Relaxed structures from a DFT study of these cases:
- solid Nb(acac)(OMe)2Cl2; molecular crystal, 4 formula units per primitive cell
- gaseous Nb(acac)(OMe)2Cl2; 4 formula units per primitive cell

They can include metastable forms, forms that only their symmetry keeps from distorting, and reference structures, such as a clean host or a free molecule. Many lattices were held, and may come from another functional.

The crystal (NbC7H13O4Cl2), relaxed in rev-vdW-DF2 with the lattice free:
{"group": "P2_1/c", "cell": {"a": 7.797, "b": 11.593, "c": 14.653, "beta": 111.76}, "sites": [["C", "4e", 0.1144, 0.5567, 0.4254], ["C", "4e", 0.1801, 0.6421, 0.3693], ["C", "4e", 0.1955, 0.7406, 0.895], ["C", "4e", 0.1965, 0.0738, 0.6305], ["C", "4e", 0.2728, 0.6571, 0.8531], ["C", "4e", 0.2869, 0.5337, 0.8845], ["C", "4e", 0.4259, 0.1678, 0.8871], ["Cl", "4e", 0.0238, 0.7343, 0.1067], ["Cl", "4e", 0.3707, 0.1239, 0.1705], ["H", "4e", 0.0181, 0.0053, 0.8751], ["H", "4e", 0.0493, 0.5993, 0.4712], ["H", "4e", 0.085, 0.0767, 0.5574], ["H", "4e", 0.138, 0.0803, 0.6883], ["H", "4e", 0.1506, 0.7146, 0.9541], ["H", "4e", 0.1902, 0.0188, 0.3244], ["H", "4e", 0.234, 0.5065, 0.4742], ["H", "4e", 0.2545, 0.5223, 0.9507], ["H", "4e", 0.282, 0.1919, 0.8429], ["H", "4e", 0.2913, 0.1464, 0.6368], ["H", "4e", 0.4263, 0.5008, 0.8969], ["H", "4e", 0.4458, 0.1718, 0.9656], ["H", "4e", 0.4551, 0.0803, 0.8673], ["Nb", "4e", 0.3372, 0.675, 0.2032], ["O", "4e", 0.2248, 0.6012, 0.299], ["O", "4e", 0.294, 0.5314, 0.1404], ["O", "4e", 0.3369, 0.6811, 0.7851], ["O", "4e", 0.4545, 0.7478, 0.6317]]}

A free molecule (7 C, 2 Cl, 13 H, 1 Nb and 4 O atoms), relaxed in rev-vdW-DF2:
27
pbc="F F F"
H -1.968 -2.632 0.371
H 2.06 0.939 2.969
H 2.986 2.47 2.741
H 3.575 0.937 2.001
H -0.118 1.711 -3.351
H 1.033 3.095 -3.475
H -0.49 3.264 -2.526
H -2.637 -0.968 -2.602
H -2.599 -2.621 -1.904
H -1.284 -2.046 -2.983
H 0.227 -2.301 3.055
H -1.444 -2.829 2.666
H -1.137 -1.234 3.43
Cl 2.443 -0.6 -0.721
Cl -1.193 2.22 0.459
O -0.479 -0.176 -1.297
O 0.19 -0.299 1.337
O 1.948 1.802 1.098
O 0.987 2.133 -1.66
C -1.314 -1.771 0.246
C -1.216 -1.197 -1.029
C -0.614 -1.305 1.366
C 2.681 1.524 2.27
C 0.318 2.573 -2.821
C -1.988 -1.755 -2.187
C -0.763 -1.971 2.702
Nb 0.796 1.039 -0.158

A free molecule (7 C, 2 Cl, 13 H, 1 Nb and 4 O atoms), relaxed in rev-vdW-DF2:
27
pbc="F F F"
H 0.031 2.455 -2.218
H 3.171 -2.356 1.296
H 3.09 -1.957 3.052
H 3.225 -0.638 1.829
H -3.22 -1.483 2.172
H -3.155 -3.191 1.6
H -3.257 -1.839 0.41
H -2.504 0.19 -2.891
H -2.152 1.948 -2.967
H -3.2 1.273 -1.674
H 2.216 3.118 -1.611
H 3.238 1.75 -1.057
H 2.542 2.86 0.135
Cl -0.848 0.732 2.333
Cl 0.829 -2.259 -0.954
O -1.257 -0.13 -0.576
O 1.262 0.542 0.203
O 1.392 -1.577 1.958
O -1.439 -2.088 1.353
C 0.021 1.647 -1.488
C -1.128 0.849 -1.403
C 1.157 1.466 -0.688
C 2.799 -1.633 2.042
C -2.847 -2.157 1.382
C -2.308 1.095 -2.295
C 2.351 2.362 -0.828
Nb -0.012 -0.977 0.883
